Relaxed structures from a DFT study of an O vacancy holding one H in amorphous In-Ga oxide (In:Ga = 1:5)

They can include metastable forms and reference structures, such as a clean host or a free molecule. Learned potentials proposed many of the starting structures, and made any amorphous part.

A periodic cell (Ga60HIn12O107, charge -1), relaxed in r2SCAN:
180
Lattice="13.0556 0 0 0 13.0556 0 0 0 13.0556" pbc="T T T"
O 0.088 6.948 0.005
In 7.794 7.827 0.234
O 11.496 5.11 0.252
Ga 11.279 7.091 0.332
O 11.394 9.139 0.271
O 9.358 11.799 0.277
Ga 0.284 4.796 0.561
Ga 4.504 9.328 0.609
O 9.488 6.666 0.682
In 2.029 7.614 0.694
O 0.068 2.894 0.805
O 5.76 3.206 0.868
O 2.113 5.457 0.935
O 4.579 0.567 0.977
Ga 4.085 2.33 1.018
Ga 5.499 5.002 1.021
O 7.118 5.77 0.98
O 8.619 9.438 1.344
O 9.21 3.706 1.417
O 3.82 10.876 1.356
O 6.558 12.02 1.371
O 12.505 11.174 1.611
Ga 1.846 10.938 1.697
O 10.224 0.705 1.755
Ga 8.671 5.42 1.82
O 3.841 8.063 1.756
O 1.182 9.184 1.87
Ga 12.337 9.304 2.002
Ga 4.88 12.193 2.136
O 11.713 7.473 2.194
In 8.497 12.111 2.213
O 0.104 0.661 2.294
O 2.994 2.973 2.286
O 4.565 5.462 2.518
O 6.726 7.907 2.536
Ga 11.619 12.62 2.53
Ga 0.158 2.534 2.648
Ga 2.705 4.78 2.562
O 0.519 4.499 2.735
In 9.44 2.282 2.938
Ga 5.057 7.27 2.869
Ga 7.969 9.112 3.049
O 10.257 11.442 3.2
O 2.045 11.798 3.292
O 8.128 0.739 3.549
O 11.499 2.758 3.54
O 9.291 5.872 3.499
Ga 10.599 7.207 3.597
O 7.605 10.786 3.672
O 7.63 3.684 3.821
O 1.509 6.902 3.844
O 9.552 8.686 3.949
O 12.293 9.479 3.933
O 4.79 11.836 3.927
Ga 0.945 0.148 3.972
O 1.308 2 4.157
Ga 0.317 5.626 4.213
O 4.713 2.131 4.392
O 12.223 12.754 4.44
O 2.799 4.571 4.455
Ga 10.623 10.145 4.452
Ga 2.987 2.68 4.606
O 4.469 7.204 4.555
In 1.07 8.706 4.647
Ga 6.166 3.069 4.839
Ga 6.186 10.924 4.822
Ga 8.617 4.825 4.885
O 11.742 6.473 4.853
Ga 3.206 11.468 4.918
Ga 11.768 3.385 5.234
O 2.858 9.618 5.152
Ga 7.961 0.438 5.324
O 5.882 9.273 5.336
Ga 3.982 5.641 5.357
O 9.914 3.655 5.502
O 1.968 12.751 5.562
O 0.163 4.414 5.66
O 5.547 4.66 5.695
Ga 4.294 8.53 5.883
O 7.403 2.102 6.039
O 6.864 12.201 6
Ga 11.28 12.694 5.998
O 9.672 0.597 6.056
O 10.645 10.954 6.113
O 8.092 5.635 6.393
O 10.211 8.416 6.528
O 2.646 2.857 6.574
Ga 11.725 7.34 6.555
O 0.274 8.223 6.573
O 4.164 11.61 6.597
O 11.613 2.259 6.684
Ga 9.717 2.326 6.803
O 3.604 6.711 6.8
Ga 1.4 4.245 7.149
Ga 6.425 5.327 7.239
Ga 1.332 12.404 7.217
O 12.634 12.931 7.263
O 5.091 1.29 7.35
Ga 5.617 12.588 7.372
O 4.453 9.05 7.698
Ga 10.293 9.989 7.716
O 11.015 6.249 7.824
In 8.949 7.1 7.753
O 1.786 10.764 7.818
Ga 3.409 1.813 7.877
Ga 6.954 2.022 7.889
Ga 12.696 1.641 8.029
O 6.792 7.015 8.056
H 5.002 5.454 8.238
Ga 3.653 10.637 8.217
O 6.447 3.708 8.252
Ga 2.547 6.079 8.266
O 7.247 0.279 8.437
O 1.857 0.732 8.418
O 8.916 2.434 8.414
O 0.523 3.208 8.495
In 0.714 9.095 8.48
O 8.97 9.069 8.701
O 11.738 9.431 8.747
O 10.106 11.751 8.688
Ga 5.568 8.123 8.798
O 5.007 11.789 8.945
O 2.153 7.731 8.986
O 11.587 1.153 9.371
Ga 4.964 4.205 9.406
Ga 8.6 12.598 9.409
O 4.024 2.516 9.486
O 9.135 5.806 9.48
O 3.276 5.009 9.749
O 0.017 5.848 9.709
Ga 11.084 5.875 9.652
O 6.368 9.336 9.931
O 3.229 10.147 10.026
Ga 11.315 12.419 10.033
In 10.083 2.42 10.175
Ga 0.129 3.939 10.215
O 4.558 7.441 10.198
Ga 1.232 0.517 10.265
O 11.301 4.08 10.25
Ga 8.181 9.519 10.258
Ga 5.923 11.099 10.343
O 0.12 12.122 10.352
O 7.758 11.362 10.455
Ga 2.947 8.365 10.606
Ga 11.559 9.053 10.58
Ga 7.864 5.282 10.652
O 0.374 8.838 10.716
O 9.607 0.38 10.759
O 6.256 4.269 10.805
O 2.882 0.201 11.005
O 0.515 2.041 11.024
Ga 4.022 1.635 11.108
O 11.244 7.263 11.053
Ga 0.363 6.946 11.17
O 11.067 10.744 11.228
O 7.275 6.832 11.39
O 5.763 1.23 11.511
O 8.754 3.901 11.633
O 2.215 6.96 11.635
Ga 5.501 7.088 11.7
O 0.854 4.548 11.806
In 2.903 4.897 11.833
O 8.945 8.993 11.788
In 3.17 11.308 11.788
O 5.271 11.584 11.971
O 10.702 2.287 12.331
In 6.989 2.8 12.261
O 3.468 2.864 12.368
O 3.115 9.199 12.421
O 11.771 0.103 12.537
In 12.672 11.296 12.508
Ga 12.549 1.762 12.558
O 4.629 5.795 12.655
Ga 9.811 0.484 12.823
O 5.885 8.576 12.785
Ga 10.188 3.944 12.904
Ga 6.224 13.045 12.89
O 7.914 1.044 12.992
Ga 9.776 10.075 13.027
O 1.569 11.595 13.045

A periodic cell (Ga60HIn12O107, charge -1), relaxed in HSE06:
180
Lattice="13.0556 0 0 0 13.0556 0 0 0 13.0556" pbc="T T T"
O 11.502 5.102 0.247
In 7.809 7.816 0.217
O 11.376 9.097 0.273
O 9.364 11.788 0.295
Ga 11.283 7.083 0.353
Ga 0.289 4.789 0.55
Ga 4.508 9.31 0.595
O 9.491 6.644 0.674
In 2.022 7.609 0.677
O 0.064 2.892 0.812
O 5.771 3.217 0.844
O 2.102 5.461 0.942
O 4.592 0.57 0.983
Ga 4.103 2.332 1.004
Ga 5.508 5.009 1.016
O 7.115 5.794 1.019
O 8.625 9.404 1.341
O 9.224 3.717 1.44
O 3.856 10.86 1.363
O 6.57 12.041 1.368
O 12.422 11.167 1.583
O 3.828 8.055 1.737
Ga 1.917 10.908 1.686
O 10.21 0.706 1.752
Ga 8.673 5.426 1.833
O 1.175 9.194 1.814
Ga 12.34 9.303 1.987
Ga 4.898 12.195 2.135
O 11.714 7.472 2.207
In 8.496 12.12 2.221
O 0.08 0.659 2.299
O 3.027 2.977 2.276
O 4.561 5.473 2.501
Ga 11.601 12.617 2.53
Ga 2.715 4.769 2.551
O 6.701 7.932 2.562
Ga 0.148 2.532 2.657
O 0.522 4.491 2.746
In 9.449 2.279 2.932
Ga 5.042 7.278 2.866
Ga 7.972 9.109 3.045
O 10.235 11.467 3.235
O 2.045 11.786 3.273
O 9.287 5.888 3.509
O 8.148 0.749 3.556
O 11.491 2.757 3.557
Ga 10.603 7.214 3.608
O 7.588 10.783 3.651
O 7.633 3.693 3.838
O 1.486 6.918 3.877
O 9.562 8.699 3.948
O 12.304 9.489 3.923
O 4.784 11.828 3.921
Ga 0.942 0.133 3.954
O 1.332 1.98 4.128
Ga 0.32 5.619 4.216
O 4.718 2.147 4.412
O 2.808 4.573 4.446
O 12.222 12.747 4.438
O 4.454 7.213 4.55
Ga 10.635 10.154 4.452
Ga 2.99 2.683 4.603
In 1.047 8.703 4.689
Ga 6.17 3.084 4.847
Ga 6.185 10.924 4.814
Ga 8.617 4.838 4.893
O 11.743 6.474 4.86
Ga 3.2 11.458 4.913
Ga 11.749 3.396 5.247
O 2.838 9.614 5.155
Ga 7.967 0.442 5.327
Ga 3.984 5.648 5.35
O 5.867 9.291 5.358
O 9.905 3.668 5.521
O 1.948 12.72 5.547
O 0.16 4.406 5.66
O 5.553 4.678 5.693
Ga 4.285 8.534 5.881
O 7.406 2.101 6.044
O 6.857 12.209 5.985
Ga 11.282 12.691 5.994
O 9.673 0.596 6.065
O 10.664 10.947 6.12
O 8.092 5.65 6.398
O 10.207 8.41 6.543
O 2.642 2.844 6.57
Ga 11.713 7.333 6.562
O 0.252 8.227 6.593
O 4.151 11.614 6.595
O 11.592 2.276 6.695
Ga 9.7 2.329 6.808
O 3.606 6.705 6.797
Ga 1.4 4.231 7.151
Ga 6.427 5.334 7.239
Ga 1.333 12.408 7.213
O 12.642 12.956 7.249
O 5.092 1.277 7.366
Ga 5.614 12.579 7.363
O 4.44 9.044 7.7
Ga 10.306 9.982 7.724
O 11.008 6.253 7.834
In 8.946 7.103 7.765
O 1.775 10.765 7.819
Ga 3.41 1.809 7.875
Ga 6.948 2.014 7.887
Ga 12.669 1.649 8.028
O 6.793 7.023 8.054
O 6.433 3.701 8.229
H 5.008 5.47 8.245
Ga 3.646 10.633 8.209
Ga 2.563 6.074 8.267
O 7.255 0.275 8.429
O 1.88 0.714 8.42
O 8.915 2.429 8.426
O 0.525 3.19 8.497
In 0.718 9.095 8.484
O 8.975 9.071 8.701
O 10.111 11.743 8.706
Ga 5.57 8.132 8.794
O 11.75 9.443 8.76
O 5.016 11.768 8.93
O 2.146 7.721 8.985
O 11.58 1.146 9.373
Ga 4.975 4.198 9.403
Ga 8.606 12.6 9.405
O 4.02 2.518 9.482
O 9.134 5.811 9.486
O 0.015 5.831 9.722
Ga 11.084 5.875 9.655
O 3.302 5.017 9.755
O 6.375 9.34 9.927
O 3.211 10.15 10.017
Ga 11.315 12.416 10.045
In 10.091 2.412 10.176
Ga 0.123 3.935 10.214
O 11.297 4.071 10.236
O 4.564 7.462 10.202
Ga 1.233 0.528 10.259
Ga 8.186 9.528 10.252
Ga 5.928 11.099 10.336
O 7.757 11.365 10.441
O 0.118 12.142 10.369
Ga 2.941 8.365 10.599
Ga 11.583 9.06 10.591
Ga 7.874 5.276 10.658
O 0.39 8.827 10.704
O 9.612 0.376 10.759
O 6.279 4.249 10.784
O 2.872 0.209 11.015
O 0.5 2.04 11.021
O 11.255 7.269 11.028
Ga 4.015 1.639 11.103
Ga 0.359 6.945 11.165
O 11.102 10.743 11.254
O 7.271 6.81 11.405
O 5.751 1.235 11.514
O 2.215 6.962 11.639
O 8.748 3.904 11.653
Ga 5.5 7.084 11.697
O 0.87 4.528 11.804
In 2.905 4.901 11.826
O 8.937 9.008 11.785
In 3.165 11.307 11.765
O 5.262 11.592 11.954
In 6.987 2.792 12.243
O 10.693 2.297 12.328
O 3.475 2.869 12.362
O 3.126 9.208 12.408
O 11.763 0.125 12.538
In 12.683 11.346 12.526
Ga 12.536 1.781 12.555
O 4.639 5.777 12.638
Ga 9.803 0.474 12.822
O 5.892 8.554 12.793
Ga 10.181 3.947 12.915
Ga 6.218 13.048 12.884
O 7.91 1.04 12.962
Ga 9.783 10.064 13.036
O 0.086 6.935 13.052
O 1.585 11.58 13.053

A periodic cell (Ga60In12O108), relaxed in r2SCAN:
180
Lattice="13.0556 0 0 0 13.0556 0 0 0 13.0556" pbc="T T T"
In 7.802 7.772 0.139
O 11.6 5.101 0.257
Ga 11.323 7.077 0.306
O 11.378 9.241 0.288
O 9.318 11.766 0.267
O 9.533 6.58 0.497
Ga 0.334 4.659 0.612
O 0.097 2.785 0.796
In 1.977 7.631 0.753
Ga 4.493 9.227 0.757
O 4.553 0.608 0.979
O 5.8 3.303 0.966
O 2.089 5.472 0.984
Ga 4.145 2.386 1.097
O 7.138 5.887 1.093
Ga 5.524 5.109 1.15
O 9.212 3.707 1.348
O 8.563 9.301 1.344
O 3.812 10.89 1.265
O 6.554 12.056 1.387
Ga 1.612 11.006 1.745
O 12.586 11.188 1.673
O 10.197 0.678 1.758
Ga 8.744 5.434 1.758
O 3.731 8.078 1.956
O 1.137 9.178 2.046
Ga 12.256 9.321 2.03
Ga 4.841 12.205 2.09
O 11.658 7.481 2.156
In 8.496 12.148 2.22
O 0.058 0.638 2.331
O 3.045 3.076 2.347
O 4.549 5.539 2.635
Ga 11.591 12.615 2.565
Ga 0.093 2.497 2.666
O 0.428 4.437 2.698
Ga 2.709 4.913 2.667
O 6.485 7.991 2.733
In 9.382 2.293 2.888
Ga 7.87 9.085 3.06
O 10.269 11.376 3.134
Ga 4.88 7.304 3.19
O 2.055 11.889 3.272
O 9.322 5.877 3.442
O 8.129 0.757 3.579
O 11.415 2.734 3.554
Ga 10.581 7.247 3.598
O 7.636 10.807 3.642
O 1.497 6.795 3.669
O 7.637 3.696 3.778
O 9.475 8.676 3.949
O 4.776 11.867 3.889
Ga 0.903 0.16 4.022
O 12.209 9.408 3.953
O 1.312 1.996 4.129
Ga 0.259 5.589 4.151
O 4.77 2.074 4.315
Ga 3.047 2.66 4.408
In 1.117 8.667 4.429
O 2.789 4.54 4.521
Ga 10.552 10.127 4.466
O 12.17 12.776 4.481
Ga 6.144 3.116 4.788
Ga 8.568 4.89 4.833
O 11.741 6.461 4.808
Ga 6.213 11.026 4.757
O 4.158 7.201 4.908
Ga 3.197 11.547 4.899
O 2.821 9.699 5.07
Ga 11.641 3.4 5.234
O 5.931 9.346 5.248
Ga 7.957 0.523 5.361
O 9.845 3.768 5.568
O 0.096 4.363 5.587
O 5.51 4.671 5.622
O 1.916 12.728 5.599
Ga 3.813 5.554 5.749
Ga 4.323 8.823 5.816
O 6.879 12.249 5.984
Ga 11.228 12.73 6.042
O 9.646 0.68 6.126
O 7.392 2.2 6.056
O 10.558 11.002 6.091
O 8.007 5.81 6.272
O 0.364 8.201 6.423
O 2.677 2.677 6.511
Ga 11.784 7.369 6.489
O 10.262 8.428 6.477
O 4.202 11.586 6.568
O 11.53 2.362 6.756
Ga 9.624 2.426 6.857
Ga 1.369 3.939 6.885
O 2.313 5.484 7.018
Ga 6.358 5.48 7.15
O 5.109 1.312 7.345
Ga 1.31 12.379 7.266
O 12.628 12.991 7.275
Ga 5.651 12.608 7.369
O 4.641 6.305 7.475
In 9.027 7.067 7.748
O 4.429 9.018 7.658
Ga 10.31 10.002 7.68
O 11.102 6.278 7.785
Ga 3.411 1.728 7.9
Ga 6.877 2.132 7.882
O 1.831 10.753 7.881
Ga 12.617 1.68 8.058
O 6.172 3.854 8.169
O 6.962 6.863 8.343
In 0.783 9.002 8.342
Ga 3.687 10.642 8.26
O 7.257 0.369 8.413
O 0.607 3.189 8.436
O 1.939 0.634 8.475
O 8.782 2.62 8.454
Ga 3.096 6.194 8.559
O 11.824 9.465 8.619
Ga 5.573 7.993 8.716
O 9.056 9.033 8.692
O 10.087 11.771 8.656
O 5.038 11.798 8.92
O 2.295 7.763 8.96
O 11.502 1.181 9.373
Ga 8.565 12.607 9.392
O 9.247 5.757 9.466
O 4.019 2.338 9.573
Ga 5.021 3.919 9.608
Ga 11.18 5.844 9.603
O 0.117 5.792 9.688
O 3.48 4.895 9.818
O 6.359 9.268 9.851
Ga 11.29 12.421 10.004
O 3.408 10.161 10.129
In 10.022 2.454 10.195
Ga 0.187 3.907 10.217
O 11.366 4.043 10.208
O 4.536 7.397 10.173
Ga 8.173 9.497 10.192
Ga 1.28 0.447 10.288
Ga 5.877 11.008 10.326
O 0.083 12.13 10.329
Ga 11.636 9.064 10.435
O 7.723 11.323 10.368
Ga 7.928 5.276 10.597
O 0.463 8.82 10.576
Ga 2.946 8.408 10.665
O 9.562 0.382 10.761
O 6.384 4.15 10.822
O 11.326 7.284 10.948
O 0.528 2.004 10.975
Ga 0.399 6.952 11.126
O 11.06 10.702 11.127
O 2.866 0.132 11.155
Ga 4.019 1.538 11.255
O 7.241 6.757 11.38
O 5.801 1.281 11.595
O 8.82 3.91 11.627
O 2.244 6.906 11.593
Ga 5.472 7.067 11.69
O 0.896 4.497 11.837
O 8.895 8.988 11.757
In 2.925 4.887 11.935
In 3.25 11.26 11.983
O 5.339 11.61 11.954
O 10.732 2.281 12.322
In 7.06 2.83 12.393
O 3.51 2.87 12.433
O 11.748 0.056 12.537
Ga 12.551 1.71 12.509
O 3.106 9.099 12.515
In 12.596 11.222 12.484
O 4.665 5.772 12.705
Ga 9.815 0.456 12.816
O 5.838 8.516 12.825
Ga 10.266 3.965 12.875
Ga 6.281 13.036 12.882
O 0.094 7.112 12.988
Ga 9.694 10.035 13.039
O 1.493 11.468 13.022
O 7.956 1.05 13.054

A periodic cell (Ga60HIn12O107, charge +1), relaxed in r2SCAN:
180
Lattice="13.0556 0 0 0 13.0556 0 0 0 13.0556" pbc="T T T"
Ga 9.814 9.933 -0.001
O 1.579 11.445 0.002
In 7.89 7.65 0.113
O 9.303 11.692 0.194
O 11.622 5.024 0.301
Ga 0.363 4.648 0.588
O 9.485 6.294 0.635
O 0.332 2.77 0.696
Ga 11.344 6.885 0.707
In 1.937 7.696 0.676
O 11.021 8.771 0.93
O 5.728 3.323 1.041
O 2.053 5.516 0.957
Ga 4.663 9.146 0.966
Ga 4.034 2.401 1.129
O 4.04 0.609 1.178
O 8.374 9.319 1.246
O 9.001 3.635 1.324
Ga 5.434 5.124 1.316
O 3.91 10.85 1.351
O 12.359 11.212 1.431
O 6.512 12.349 1.43
O 6.993 6.055 1.51
O 10.154 0.627 1.672
Ga 1.96 10.908 1.721
Ga 8.554 5.3 2.008
O 3.536 8.081 1.989
O 1.095 9.246 2.106
Ga 12.251 9.509 2.072
Ga 4.795 12.343 2.138
In 8.502 12.163 2.173
O 0.03 0.592 2.274
O 3.026 3.216 2.397
Ga 0.174 2.444 2.541
O 11.811 6.77 2.525
Ga 11.553 12.583 2.46
O 0.483 4.42 2.646
O 5.981 8.556 2.628
In 9.445 2.237 2.827
Ga 2.484 5.02 2.752
O 4.42 5.588 2.794
Ga 7.697 9.164 2.937
O 10.239 11.323 3.082
Ga 4.709 7.376 3.215
O 2.062 11.833 3.279
O 11.463 2.757 3.376
O 8.262 0.744 3.643
O 9.345 5.722 3.601
O 7.615 10.869 3.599
O 1.471 6.725 3.711
Ga 10.475 7.203 3.723
O 7.732 3.693 3.848
Ga 12.946 5.775 3.828
O 9.292 8.603 3.847
Ga 0.878 0.098 3.949
O 12.069 9.266 3.92
O 4.767 11.922 3.933
O 1.323 1.935 4.02
O 4.811 2.134 4.309
Ga 3.054 2.623 4.293
In 1.112 8.645 4.434
Ga 10.376 10.05 4.405
O 12.173 12.639 4.391
O 2.738 4.49 4.633
Ga 6.226 3.079 4.815
Ga 6.245 11.129 4.774
Ga 3.186 11.566 4.933
Ga 8.868 4.608 5.014
O 11.597 6.473 4.996
O 4.287 7.231 5.045
Ga 11.882 3.237 5.086
O 2.848 9.688 5.083
O 6.02 9.456 5.341
Ga 8.083 0.597 5.436
O 0.106 4.479 5.404
Ga 3.869 5.535 5.609
O 1.786 12.643 5.596
O 10.162 3.527 5.752
O 5.529 4.675 5.769
Ga 4.399 8.93 5.849
Ga 11.249 12.554 5.934
O 7.458 2.268 6.049
O 10.344 10.936 6.012
O 6.912 12.356 5.999
O 9.766 0.6 6.234
O 12.089 1.926 6.378
O 2.541 2.532 6.358
O 8.228 5.631 6.36
O 10.212 8.438 6.448
Ga 1.532 4.11 6.505
O 0.343 8.273 6.457
Ga 11.772 7.417 6.565
O 4.197 11.666 6.599
Ga 10.244 2.163 7.111
Ga 6.619 5.264 7.144
O 2.62 5.555 7.053
Ga 1.201 12.3 7.259
O 5.316 1.461 7.352
O 12.407 12.302 7.384
Ga 5.686 12.721 7.381
Ga 3.772 2.337 7.697
In 8.935 7.15 7.679
O 4.469 9.048 7.685
Ga 10.28 9.977 7.657
H 4.233 3.907 7.833
Ga 0.029 1.905 7.926
Ga 7.179 2.185 7.914
O 11.028 6.374 7.857
O 6.6 6.887 7.998
O 1.884 10.802 8.014
O 0.758 3.538 8.242
Ga 3.744 10.702 8.278
O 1.438 0.752 8.379
O 9.04 2.639 8.409
O 6.563 3.916 8.416
In 0.804 9.042 8.389
O 7.373 0.422 8.487
O 8.982 9.04 8.664
O 11.789 9.486 8.687
O 10.051 11.69 8.703
O 11.481 1.414 8.802
Ga 5.531 8.094 8.845
Ga 2.376 6.067 8.856
O 2.442 7.885 8.912
O 5.144 11.826 8.906
Ga 11.602 12.571 9.122
O 8.986 5.819 9.409
Ga 4.934 3.913 9.534
O 0.632 5.867 9.498
Ga 8.639 12.643 9.508
O 3.985 2.281 9.613
Ga 10.858 5.856 9.582
O 3.447 4.971 9.917
O 6.454 9.267 9.902
O 11.447 4.168 10
Ga 0.267 4.045 10.052
Ga 1.237 0.524 10.24
In 10.123 2.532 10.227
O 3.572 10.191 10.162
O 4.574 7.416 10.264
Ga 8.26 9.521 10.258
Ga 5.918 10.993 10.318
O 13.011 12.238 10.278
Ga 11.716 8.961 10.493
O 7.781 11.343 10.466
Ga 7.731 5.146 10.552
O 0.529 8.765 10.562
O 9.69 0.521 10.706
Ga 2.993 8.447 10.701
O 0.417 2.117 10.789
O 11.48 7.11 10.795
O 6.184 4.104 10.918
O 2.792 0.109 11.092
Ga 0.395 6.859 11.173
Ga 3.937 1.541 11.297
O 7.189 6.619 11.459
O 8.749 3.915 11.578
O 2.25 6.954 11.623
O 11.203 10.271 11.645
O 0.8 4.685 11.75
O 9 8.843 11.745
O 5.672 1.272 11.812
Ga 5.442 7.048 11.801
In 2.923 4.907 12
In 3.343 11.255 12.022
O 5.428 11.585 11.966
O 10.774 2.504 12.288
Ga 12.534 1.885 12.424
In 12.7 11.476 12.374
In 6.99 2.823 12.459
O 3.393 2.875 12.466
O 11.792 0.233 12.582
O 3.219 9.121 12.564
Ga 9.862 0.373 12.697
Ga 6.484 12.94 12.75
O 8.027 1.018 12.867
Ga 10.106 4.119 12.937
O 4.628 5.795 12.855
O 5.905 8.474 12.874
O 0.014 7.193 13.025

A periodic cell (Ga60HIn12O107, charge +1), relaxed in HSE06:
180
Lattice="13.0556 0 0 0 13.0556 0 0 0 13.0556" pbc="T T T"
Ga 9.834 9.915 0.015
O 1.576 11.493 0.012
O 7.909 1.018 0.052
In 7.896 7.661 0.094
O 9.343 11.667 0.24
O 11.666 5.04 0.29
Ga 0.385 4.611 0.586
O 9.523 6.297 0.583
O 0.305 2.742 0.708
Ga 11.381 6.888 0.71
In 1.944 7.684 0.676
O 2.075 5.487 0.944
Ga 4.627 9.156 0.92
O 5.79 3.357 0.966
O 11.046 8.764 0.956
O 4.56 0.612 1.06
Ga 4.152 2.397 1.076
Ga 5.486 5.146 1.25
O 8.414 9.265 1.271
O 9.091 3.674 1.368
O 3.885 10.837 1.381
O 6.545 12.048 1.43
O 7.034 6.071 1.45
O 12.353 11.223 1.456
O 10.161 0.624 1.681
Ga 1.958 10.911 1.721
Ga 8.596 5.34 1.965
O 3.556 8.058 1.951
O 1.105 9.258 2.086
Ga 12.275 9.516 2.08
In 8.5 12.134 2.183
Ga 4.87 12.219 2.177
O 0.028 0.582 2.281
O 3.086 3.102 2.351
O 11.827 6.744 2.527
Ga 11.545 12.592 2.483
Ga 0.16 2.433 2.555
O 0.528 4.406 2.643
Ga 2.557 4.909 2.679
O 4.453 5.567 2.723
O 6.005 8.519 2.664
In 9.442 2.225 2.805
Ga 7.711 9.139 2.95
O 10.238 11.361 3.136
Ga 4.711 7.351 3.192
O 2.099 11.872 3.259
O 11.469 2.732 3.397
O 8.225 0.756 3.604
O 9.307 5.792 3.578
Ga 10.507 7.211 3.719
O 7.655 10.829 3.655
O 7.674 3.733 3.846
Ga 12.994 5.777 3.822
O 1.46 6.779 3.761
Ga 0.883 0.094 3.947
O 9.329 8.608 3.863
O 12.082 9.288 3.927
O 1.331 1.925 4.012
O 4.789 11.891 3.968
Ga 3.052 2.605 4.311
O 4.804 2.128 4.362
Ga 10.377 10.059 4.421
O 12.171 12.684 4.42
O 2.765 4.48 4.542
In 1.088 8.652 4.484
Ga 6.207 3.108 4.824
Ga 6.269 11.08 4.808
Ga 3.191 11.562 4.949
Ga 8.796 4.686 4.963
O 11.618 6.47 4.99
O 4.256 7.216 5.019
Ga 11.85 3.261 5.096
O 2.834 9.691 5.087
Ga 8.032 0.585 5.392
O 0.115 4.451 5.398
O 6.004 9.427 5.386
O 10.095 3.582 5.649
Ga 3.819 5.525 5.586
O 1.791 12.641 5.586
O 5.503 4.705 5.768
Ga 4.374 8.903 5.846
Ga 11.215 12.56 5.94
O 7.454 2.259 6.041
O 10.353 10.927 6.044
O 6.896 12.346 6.002
O 9.727 0.611 6.17
O 2.545 2.553 6.346
O 8.203 5.663 6.361
O 11.949 2.026 6.488
O 0.312 8.286 6.484
O 10.211 8.432 6.487
Ga 1.473 4.066 6.569
Ga 11.76 7.403 6.563
O 4.187 11.676 6.619
Ga 10.081 2.242 6.971
O 2.574 5.518 7.03
Ga 6.592 5.293 7.142
Ga 1.199 12.321 7.246
O 5.317 1.447 7.362
O 12.402 12.327 7.366
Ga 5.681 12.706 7.399
Ga 3.802 2.377 7.659
In 8.933 7.147 7.697
O 4.442 9.042 7.681
Ga 10.276 9.969 7.688
H 4.238 3.945 7.787
Ga 7.153 2.169 7.904
O 11.026 6.359 7.855
Ga 12.971 1.882 8.014
O 6.592 6.899 8.026
O 1.867 10.802 7.961
O 0.721 3.495 8.267
Ga 3.727 10.697 8.277
O 1.381 0.754 8.381
O 9.042 2.628 8.395
O 6.545 3.906 8.37
In 0.808 9.057 8.386
O 7.373 0.41 8.467
O 8.97 9.037 8.676
O 11.798 9.537 8.721
Ga 2.372 6.047 8.839
Ga 5.533 8.136 8.848
O 10.059 11.706 8.771
O 2.418 7.855 8.88
O 5.135 11.802 8.921
O 11.514 1.302 8.997
Ga 11.673 12.48 9.129
O 9.002 5.825 9.42
Ga 4.964 3.934 9.522
O 0.649 5.827 9.517
Ga 8.632 12.676 9.533
O 3.975 2.33 9.569
Ga 10.874 5.85 9.578
O 3.484 4.997 9.899
O 6.428 9.32 9.919
O 11.453 4.159 9.99
Ga 0.269 4.02 10.082
O 3.434 10.184 10.125
Ga 1.232 0.526 10.244
In 10.145 2.516 10.215
O 4.562 7.465 10.257
Ga 8.243 9.528 10.263
O 0.012 12.183 10.309
Ga 5.958 11.075 10.364
O 0.56 8.738 10.538
Ga 11.753 8.961 10.511
O 7.803 11.346 10.468
Ga 7.757 5.177 10.582
Ga 2.946 8.436 10.673
O 9.422 0.657 10.821
O 0.44 2.112 10.83
O 11.509 7.109 10.774
O 6.226 4.112 10.883
O 2.802 0.137 11.071
Ga 3.977 1.546 11.223
Ga 0.412 6.845 11.169
O 7.182 6.661 11.438
O 8.752 3.943 11.608
O 2.261 6.941 11.626
O 5.731 1.275 11.662
O 9.001 8.864 11.746
O 11.252 10.24 11.69
O 0.84 4.659 11.761
Ga 5.435 7.087 11.78
In 3.274 11.243 11.943
In 2.947 4.896 11.978
O 5.328 11.639 11.968
O 10.783 2.552 12.271
Ga 12.497 1.873 12.428
In 7.033 2.787 12.39
O 3.447 2.851 12.442
In 12.68 11.516 12.417
O 11.706 0.238 12.516
O 3.194 9.134 12.553
Ga 9.755 0.364 12.734
O 4.646 5.796 12.805
Ga 10.135 4.151 12.937
O 5.902 8.483 12.882
Ga 6.233 13.044 12.945
O 0.037 7.215 13.011
